Relaxed surfaces of PbSeO3 (P21/m)

Miller indices refer to the conventional cell with roughly a = 4.5 Å, b = 5.5 Å, c = 6.6 Å, beta = 106.5°. A slab's termination, or an adsorbate's site, needn't be the most stable one. Unless it was free, the lattice is the bulk crystal's, which may come from another functional.

A (001) slab (18 O, 6 Pb and 6 Se atoms), relaxed in r2SCAN+rVV10:
30
Lattice="4.5321 0 0 0 5.4852 0 0 0 31.6273" pbc="T T F"
O 0.549 4.114 7.444
Se 2.219 4.114 7.453
Pb 0.064 1.371 8.395
O 2.534 2.807 8.542
O 2.534 5.42 8.542
O 0.123 0.088 10.556
O 0.123 2.655 10.556
Pb 2.593 4.114 10.733
Se 0.338 1.371 11.676
O 2.006 1.371 11.902
O 3.4 4.114 13.477
Se 0.54 4.114 13.688
Pb 2.791 1.371 14.579
O 0.763 2.812 14.78
O 0.763 5.416 14.78
O 2.848 0.069 16.847
O 2.848 2.674 16.847
Pb 0.819 4.114 17.049
Se 3.07 1.371 17.939
O 0.211 1.371 18.15
O 1.604 4.114 19.725
Se 3.272 4.114 19.951
Pb 1.017 1.371 20.895
O 3.487 2.831 21.072
O 3.487 5.397 21.072
O 1.076 0.065 23.085
O 1.076 2.678 23.085
Pb 3.546 4.114 23.232
Se 1.391 1.371 24.174
O 3.061 1.371 24.183

A (012) slab (24 O, 8 Pb and 8 Se atoms), relaxed in r2SCAN+rVV10:
40
Lattice="4.5321 0 0 1.818 12.6263 0 0 0 26.0933" pbc="T T F"
Pb 0.282 0.644 7.291
O 0.543 3.032 7.75
Se 2.235 3.195 7.792
O 2.559 1.484 7.863
O 3.035 11.132 8.115
O 2.518 3.655 9.389
O 0.062 0.25 9.582
Se 2.431 11.188 9.669
Pb 4.619 5.03 10.125
Se 2.222 7.795 10.515
O 5.073 7.815 10.603
Pb 2.703 1.297 10.748
O 3.774 11.377 10.677
O 2.517 6.133 10.809
O 4.664 2.758 11.299
O 2.592 8.438 12.074
O 4.644 5.01 12.522
Pb 4.604 9.686 12.511
O 3.504 0.158 12.894
Se 4.799 3.346 12.908
O 1.924 3.185 13.199
Se 2.447 12.623 13.185
Pb 2.642 6.283 13.582
O 2.603 10.958 13.572
O 4.654 7.531 14.019
O 0.764 0.585 14.794
Pb 2.725 2.046 15.345
O 4.729 9.836 15.284
O 3.472 4.592 15.416
O 2.173 8.154 15.49
Se 5.024 8.174 15.578
Pb 2.627 10.939 15.968
Se 4.815 4.781 16.424
O 0.834 3.093 16.511
O 4.728 12.314 16.705
O 4.211 4.837 17.978
O 2.869 1.858 18.23
Se 3.194 0.148 18.302
O 0.353 0.31 18.343
Pb 0.614 2.698 18.803

A (11-1) slab (24 O, 8 Pb and 8 Se atoms), relaxed in r2SCAN+rVV10:
40
Lattice="6.8147 0 0 1.805 6.8826 0 0 0 26.7181" pbc="T T F"
O 5.573 6.01 7.369
Se 6.713 4.813 7.761
O 0.946 1.111 7.99
O 2.961 2.968 7.95
Pb 5.073 1.426 8.192
O 5.716 3.809 8.745
Pb 3.671 5.501 8.793
Se 1.863 2.157 8.941
O 7.637 5.603 8.943
O 2.964 0.976 9.625
O 5.642 1.511 10.51
Se 6.737 0.324 11.114
O 2.737 3.733 11.227
O 4.657 5.551 11.214
Pb 6.887 3.987 11.365
Pb 3.525 1.033 11.975
O 7.452 6.315 12.077
O 0.782 1.221 12.258
Se 3.654 4.665 12.299
O 4.776 3.524 12.878
O 7.454 4.009 13.84
Se 1.761 2.868 14.419
O 4.633 6.312 14.46
O 4.778 1.218 14.641
Pb 1.89 6.5 14.744
Pb 5.343 3.546 15.353
O 0.758 1.982 15.505
O 2.678 3.8 15.491
Se 3.687 0.326 15.604
O 6.587 6.022 16.208
O 2.451 6.557 17.093
O 4.593 1.93 17.775
Se 3.552 5.376 17.777
Pb 1.744 2.032 17.925
O 6.514 3.724 17.973
Pb 7.157 6.107 18.526
O 4.469 6.422 18.728
O 2.454 4.565 18.768
Se 5.517 2.72 18.957
O 6.656 1.523 19.349

A (11-2) slab (24 O, 8 Pb and 8 Se atoms), relaxed in r2SCAN+rVV10:
40
Lattice="7.1153 0 0 2.4998 8.3832 0 0 0 24.9519" pbc="T T F"
Se 7.831 4.603 7.31
O 7.049 3.092 7.363
Pb 4.599 4.006 8.028
O 6.747 5.518 8.227
O 1.962 4.292 8.458
O 3.5 1.766 8.67
O 5.764 0.369 9.258
Pb 1.013 2.211 9.443
O 4.215 5.532 9.807
Se 5.065 7.031 9.836
Se 4.58 1.359 9.913
O 5.433 2.888 9.942
Pb 8.622 6.446 10.367
O 4.011 7.968 10.764
O 6.239 6.637 11.031
O 7.651 3.995 11.261
O 2.742 2.669 11.706
Pb 5.27 4.406 11.981
Se 6.776 0.948 12.436
O 8.436 7.851 12.447
Se 1.681 3.708 12.515
O 2.521 5.188 12.505
Pb 3.187 0.25 12.971
O 5.715 1.987 13.246
O 0.806 0.661 13.691
O 4.718 6.402 13.921
O 6.946 5.072 14.188
Pb 2.335 6.593 14.585
O 3.024 1.768 15.01
Se 3.878 3.298 15.039
Se 5.892 6.008 15.116
O 6.742 7.507 15.145
Pb 7.445 2.445 15.509
O 2.693 4.287 15.694
O 4.958 2.89 16.282
O 6.495 0.364 16.494
O 4.21 7.521 16.725
Pb 3.858 0.65 16.924
Se 0.626 0.053 17.642
O 1.408 1.564 17.589

A (001) slab (24 O, 8 Pb and 8 Se atoms), relaxed in r2SCAN+rVV10 with the first 10 atoms held:
40
Lattice="4.5321 0 0 0 5.4852 0 0 0 37.8782" pbc="T T F"
O 2.85 0.069 16.848
O 2.85 2.674 16.848
Pb 0.817 4.114 17.062
Se 3.06 1.371 17.938
O 0.203 1.371 18.166
O 1.589 4.114 19.712
Se 3.264 4.114 19.94
Pb 0.975 1.371 20.816
O 3.474 2.811 21.031
O 3.474 5.417 21.031
O 0.546 4.114 7.447
Se 2.217 4.114 7.456
Pb 0.061 1.371 8.397
O 2.532 2.808 8.545
O 2.532 5.42 8.545
O 0.121 0.088 10.558
O 0.121 2.655 10.558
Pb 2.59 4.114 10.735
Se 0.335 1.371 11.678
O 2.004 1.371 11.903
O 3.399 4.114 13.481
Se 0.54 4.114 13.693
Pb 2.79 1.371 14.575
O 0.762 2.81 14.783
O 0.762 5.417 14.783
O 1.03 0.068 23.095
O 1.03 2.675 23.095
Pb 3.534 4.114 23.304
Se 1.252 1.371 24.186
O 2.925 1.371 24.398
O 4.321 4.114 25.975
Se 1.457 4.114 26.2
Pb 3.734 1.371 27.143
O 1.671 2.83 27.32
O 1.671 5.398 27.32
O 3.793 0.065 29.333
O 3.793 2.678 29.333
Pb 1.731 4.114 29.481
O 1.246 1.371 30.431
Se 4.107 1.371 30.423
